Relaxed structures: Pnma PdGe(111) on I-42d AgAlSe2(110)

1 cell of PdGe(111) on 1 of AgAlSe2(110), with [01-1] along [1-11]; the film is strained by +2.2% and −4.6% in the plane and +1.4% along its normal. The learned potential PET-MAD placed the film on the substrate, for up to three pairs of terminations. DFT then relaxed up to 6 Å on each side of the interface, with the rest of the substrate held and the rest of the film rigid, and the same atoms of each slab alone.

The interface (9 Ag, 9 Al, 20 Ge, 20 Pd and 18 Se atoms), relaxed in r2SCAN+rVV10:
76
Lattice="6.8866 0 0 -1.7005 6.6733 0 0 0 44.8" pbc="T T F"
Se 0.319 2.667 6.604
Se 2.602 5.794 7.276
Ag 6.604 0.434 7.714
Al 2.09 3.531 7.753
Ag -0.524 3.204 9.016
Se 3.682 2.456 9.142
Al 3.422 0.069 9.262
Se -0.511 5.883 9.486
Se 2.892 5.981 11.231
Ag 2.584 3.347 11.389
Al 5.172 6.665 11.392
Se 0.114 2.384 11.506
Se -0.722 5.717 13.339
Ag 3.443 0 13.493
Al -0.85 3.337 13.493
Se 3.761 2.624 13.647
Se 0.318 2.624 15.452
Ag 0 0 15.606
Al 2.593 3.337 15.606
Se 2.722 5.717 15.76
Se 3.572 2.381 17.565
Al 3.443 0 17.719
Ag -0.85 3.337 17.719
Se -0.533 5.961 17.873
Se 2.954 5.864 19.604
Al -0.005 0.024 19.825
Se 0.156 2.407 19.963
Ag 2.688 3.208 19.957
Ag 3.373 0.049 21.672
Se -0.803 5.77 21.842
Al -0.803 3.356 21.938
Se 3.856 2.571 22.215
Se 0.374 2.685 23.9
Ag 6.839 0.105 24.141
Se 2.216 5.655 24.052
Al 2.772 3.29 24.263
Pd 0.076 4.863 25.473
Pd 3.911 5.11 25.904
Ge 5.497 0.928 26.39
Pd 3.409 2.324 26.572
Ge 2.033 0.274 26.689
Ge 1.913 4.405 27.107
Pd 0.59 2.336 27.224
Ge 5.466 3.813 27.241
Pd 5.185 6.319 28.147
Pd 2.358 6.551 28.352
Ge 3.837 2.331 29.163
Pd 1.788 3.724 29.53
Ge 0.368 1.67 29.606
Ge 0.332 5.952 29.683
Pd 5.827 3.889 29.804
Ge 3.766 5.3 30.053
Pd 5.198 1.106 30.856
Pd 2.383 1.329 31.173
Ge 2.144 3.825 31.967
Pd 0.087 5.225 32.208
Ge 5.6 3.155 32.318
Ge 0.335 0.754 32.464
Pd 4.145 5.359 32.573
Ge 3.789 0.088 32.815
Pd 3.551 2.579 33.592
Pd 0.722 2.82 33.883
Ge 0.469 5.285 34.746
Pd -1.585 6.672 34.892
Ge 3.941 4.602 35.136
Ge 5.574 2.222 35.229
Pd 4.183 0.142 35.285
Ge 2.095 1.528 35.518
Pd 1.859 4.038 36.333
Pd -0.939 4.286 36.72
Ge 0.583 0.02 37.487
Pd 5.436 1.487 37.58
Pd 2.639 1.552 37.861
Ge 2.362 6.104 37.885
Ge 3.877 3.751 38.065
Ge 0.534 2.837 38.218

The strained slab of Pnma PdGe(111) alone (20 Ge and 20 Pd atoms), relaxed in r2SCAN+rVV10:
40
Lattice="6.8866 0 0 -1.7005 6.6733 0 0 0 25.6" pbc="T T F"
Pd -0.082 4.833 6.556
Pd 3.983 5.192 6.847
Ge 5.495 0.951 7.196
Ge 1.993 0.293 7.568
Pd 3.408 2.301 7.738
Ge 1.944 4.394 7.781
Pd 0.573 2.33 8.031
Ge 5.407 3.759 8.215
Pd 5.178 6.371 9.063
Pd 2.35 6.516 9.227
Ge 3.821 2.303 10.14
Pd 1.788 3.759 10.322
Ge 0.367 1.717 10.462
Ge 0.328 5.953 10.544
Pd 5.816 3.893 10.708
Ge 3.751 5.295 10.922
Pd 5.217 1.083 11.765
Pd 2.379 1.327 12.046
Ge 2.14 3.824 12.84
Pd 0.083 5.223 13.081
Ge 5.596 3.154 13.19
Ge 0.331 0.753 13.336
Pd 4.141 5.358 13.445
Ge 3.785 0.086 13.687
Pd 3.547 2.578 14.465
Pd 0.718 2.818 14.756
Ge 0.465 5.283 15.618
Pd -1.589 6.67 15.765
Ge 3.937 4.601 16.008
Ge 5.57 2.22 16.101
Pd 4.179 0.141 16.158
Ge 2.091 1.526 16.39
Pd 1.855 4.036 17.205
Pd -0.943 4.284 17.592
Ge 0.579 0.019 18.36
Pd 5.432 1.485 18.453
Pd 2.635 1.55 18.734
Ge 2.358 6.102 18.758
Ge 3.873 3.749 18.937
Ge 0.53 2.835 19.091

The interface (9 Ag, 9 Al, 20 Ge, 20 Pd and 18 Se atoms), relaxed in r2SCAN+rVV10:
76
Lattice="6.8866 0 0 -1.7005 6.6733 0 0 0 44.8" pbc="T T F"
Se 0.319 2.667 6.54
Se 2.602 5.794 7.212
Ag 6.604 0.434 7.65
Al 2.09 3.531 7.689
Ag -0.524 3.204 8.951
Se 3.682 2.456 9.077
Al 3.422 0.069 9.197
Se -0.511 5.883 9.422
Se 2.892 5.981 11.166
Ag 2.584 3.347 11.325
Al 5.172 6.665 11.327
Se 0.114 2.384 11.441
Se -0.722 5.717 13.274
Ag 3.443 0 13.429
Al -0.85 3.337 13.429
Se 3.761 2.624 13.583
Se 0.318 2.624 15.387
Ag 0 0 15.541
Al 2.593 3.337 15.541
Se 2.722 5.717 15.695
Se 3.572 2.381 17.5
Al 3.443 0 17.654
Ag -0.85 3.337 17.654
Se -0.533 5.961 17.808
Se 2.928 5.919 19.598
Al 6.878 0.026 19.739
Se 0.156 2.401 19.894
Ag 2.669 3.269 19.864
Se -0.656 5.745 21.65
Al -0.842 3.366 21.837
Ag 3.535 0.016 21.873
Se 3.812 2.607 22.162
Se 0.385 2.717 23.777
Ag -1.578 6.611 23.948
Se 2.757 5.636 24.128
Al 2.801 3.208 24.307
Pd 0.064 4.774 25.412
Ge 1.508 0.485 26.063
Pd 6.29 1.905 26.426
Ge 3.059 6.641 26.408
Pd 3.384 2.163 26.485
Ge 4.902 4.092 26.533
Ge 1.376 3.472 27.05
Pd 1.117 5.938 27.812
Pd 5.138 6.12 28.027
Ge -0.237 1.975 28.836
Pd 4.582 3.368 29.065
Ge 3.178 1.333 29.179
Ge 3.129 5.569 29.38
Pd 1.76 3.498 29.538
Ge -0.331 4.91 29.704
Pd 1.131 0.74 30.503
Pd 5.173 0.981 30.804
Ge 4.934 3.466 31.613
Pd 2.877 4.866 31.854
Ge 1.504 2.797 31.963
Ge 3.125 0.396 32.109
Pd 0.049 5.001 32.218
Ge 4.879 6.402 32.46
Pd -0.543 2.223 33.254
Pd 3.507 2.454 33.539
Ge 3.28 4.942 34.362
Pd 1.216 6.334 34.553
Ge -0.173 4.271 34.742
Ge 1.468 1.845 34.859
Pd -1.621 6.467 34.986
Ge 4.904 1.211 35.191
Pd 4.657 3.675 35.953
Pd 1.832 3.892 36.232
Ge 1.637 6.462 37.08
Pd 1.347 1.227 37.297
Pd 5.404 1.28 37.56
Ge 5.396 5.736 37.619
Ge -0.195 3.433 37.69
Ge 3.331 2.641 38.011
Pd 3.217 5.091 38.302

The strained slab of Pnma PdGe(111) alone (20 Ge and 20 Pd atoms), relaxed in r2SCAN+rVV10:
40
Lattice="6.8866 0 0 -1.7005 6.6733 0 0 0 25.6" pbc="T T F"
Pd -0.276 4.82 6.481
Ge 1.311 0.603 6.795
Ge 4.469 4.098 7.242
Ge 3.161 6.462 7.167
Pd 6.117 1.963 7.3
Pd 3.302 1.959 7.551
Ge 1.315 3.448 7.691
Pd 1.109 5.969 8.579
Pd 5.172 6.196 8.855
Ge -0.259 1.978 9.666
Pd 4.562 3.393 9.855
Ge 3.161 1.34 9.979
Ge 3.122 5.577 10.093
Pd 1.721 3.52 10.26
Ge -0.336 4.913 10.461
Pd 1.135 0.722 11.307
Pd 5.183 0.963 11.572
Ge 4.951 3.456 12.374
Pd 2.894 4.855 12.615
Ge 1.52 2.786 12.725
Ge 3.141 0.385 12.871
Pd 0.066 4.99 12.98
Ge 4.895 6.391 13.222
Pd -0.526 2.212 14.015
Pd 3.523 2.443 14.3
Ge 3.296 4.931 15.123
Pd 1.233 6.324 15.314
Ge -0.157 4.26 15.504
Ge 1.485 1.835 15.621
Pd -1.605 6.456 15.748
Ge 4.921 1.2 15.953
Pd 4.674 3.664 16.714
Pd 1.849 3.882 16.994
Ge 1.653 6.451 17.842
Pd 1.363 1.216 18.058
Pd 5.42 1.269 18.322
Ge 5.413 5.725 18.38
Ge -0.178 3.422 18.451
Ge 3.347 2.631 18.773
Pd 3.233 5.08 19.063

The interface (9 Ag, 9 Al, 20 Ge, 20 Pd and 18 Se atoms), relaxed in r2SCAN+rVV10:
76
Lattice="6.8866 0 0 -1.7005 6.6733 0 0 0 46.08" pbc="T T F"
Se 0.319 2.667 6.978
Se 2.602 5.794 7.65
Ag 6.604 0.434 8.088
Al 2.09 3.531 8.127
Ag -0.524 3.204 9.389
Se 3.682 2.456 9.515
Al 3.422 0.069 9.635
Se -0.511 5.883 9.86
Se 2.892 5.981 11.605
Ag 2.584 3.347 11.763
Al 5.172 6.665 11.765
Se 0.114 2.384 11.879
Se -0.722 5.717 13.713
Ag 3.443 0 13.867
Al -0.85 3.337 13.867
Se 3.761 2.624 14.021
Se 0.318 2.624 15.826
Ag 0 0 15.98
Al 2.593 3.337 15.98
Se 2.722 5.717 16.134
Se 3.572 2.381 17.938
Al 3.443 0 18.092
Ag -0.85 3.337 18.092
Se -0.533 5.961 18.247
Se 2.945 5.927 20.008
Al 0.023 0.007 20.229
Se 0.207 2.393 20.3
Ag 2.7 3.312 20.282
Ag 1.568 6.471 22.154
Al -0.793 3.308 22.262
Se -0.905 5.712 22.294
Se 3.892 2.394 22.427
Se 0.399 2.556 24.183
Al 2.711 3.168 24.337
Se 2.685 5.574 24.375
Ag 5.069 6.568 24.859
Ge 1.64 5.606 26.609
Ge 3.397 2.434 26.682
Pd 1.548 0.646 26.889
Ge 5.962 1.518 26.958
Ge -1.243 4.923 27.119
Pd 0.749 3.352 27.175
Pd 3.338 4.523 28.123
Pd 4.089 0.568 28.403
Ge 1.597 0.18 29.277
Pd -0.239 1.841 29.467
Ge 1.431 3.687 29.558
Ge 4.171 2.697 29.689
Pd -1.032 4.559 29.771
Ge 3.955 6.178 30.014
Pd 1.486 5.818 30.868
Pd 2.252 1.824 31.155
Ge -0.23 1.448 31.952
Pd 4.792 3.096 32.193
Ge -0.428 4.938 32.302
Ge 2.299 3.96 32.448
Pd 3.964 5.803 32.557
Ge 3.798 0.777 32.799
Pd 1.323 0.39 33.593
Pd 0.41 3.068 33.908
Ge 4.839 2.691 34.715
Pd 2.979 4.352 34.926
Ge 4.636 6.217 35.095
Ge 0.501 5.21 35.17
Pd 3.848 0.395 35.289
Ge 1.955 2.029 35.522
Pd 6.385 1.647 36.385
Pd 5.52 4.336 36.549
Ge 2.965 3.975 37.442
Pd 1.036 5.56 37.594
Ge 4.404 0.744 37.812
Pd 2.012 1.667 37.936
Ge -1.28 6.45 38.04
Ge 0.179 3.338 38.424
Pd 4.684 2.889 38.793
Pd 3.638 5.62 39.133

The strained slab of Pnma PdGe(111) alone (20 Ge and 20 Pd atoms), relaxed in r2SCAN+rVV10:
40
Lattice="6.8866 0 0 -1.7005 6.6733 0 0 0 25.6" pbc="T T F"
Ge 1.527 5.624 6.463
Ge 3.27 2.392 6.702
Pd 1.432 0.662 6.872
Ge 5.927 1.556 6.858
Pd 0.715 3.357 7.141
Ge -1.241 4.968 7.171
Pd 3.29 4.547 8.014
Pd 4.061 0.516 8.379
Ge 1.583 0.129 9.22
Pd -0.281 1.807 9.433
Ge 1.39 3.675 9.494
Ge 4.129 2.675 9.598
Pd -1.087 4.511 9.79
Ge 3.939 6.153 9.976
Pd 1.476 5.781 10.846
Pd 2.241 1.802 11.1
Ge -0.238 1.406 11.908
Pd 4.784 3.053 12.149
Ge -0.437 4.895 12.258
Ge 2.29 3.917 12.405
Pd 3.955 5.761 12.514
Ge 3.789 0.735 12.755
Pd 1.315 0.347 13.549
Pd 0.402 3.026 13.864
Ge 4.831 2.649 14.671
Pd 2.971 4.309 14.882
Ge 0.492 5.168 15.126
Ge 4.627 6.175 15.052
Pd 3.84 0.353 15.245
Ge 1.947 1.986 15.478
Pd 6.377 1.605 16.341
Pd 5.512 4.294 16.505
Ge 2.957 3.932 17.398
Pd 1.027 5.518 17.55
Ge 4.396 0.702 17.768
Pd 2.004 1.625 17.892
Ge -1.289 6.407 17.996
Ge 0.171 3.296 18.38
Pd 4.676 2.847 18.749
Pd 3.63 5.577 19.089
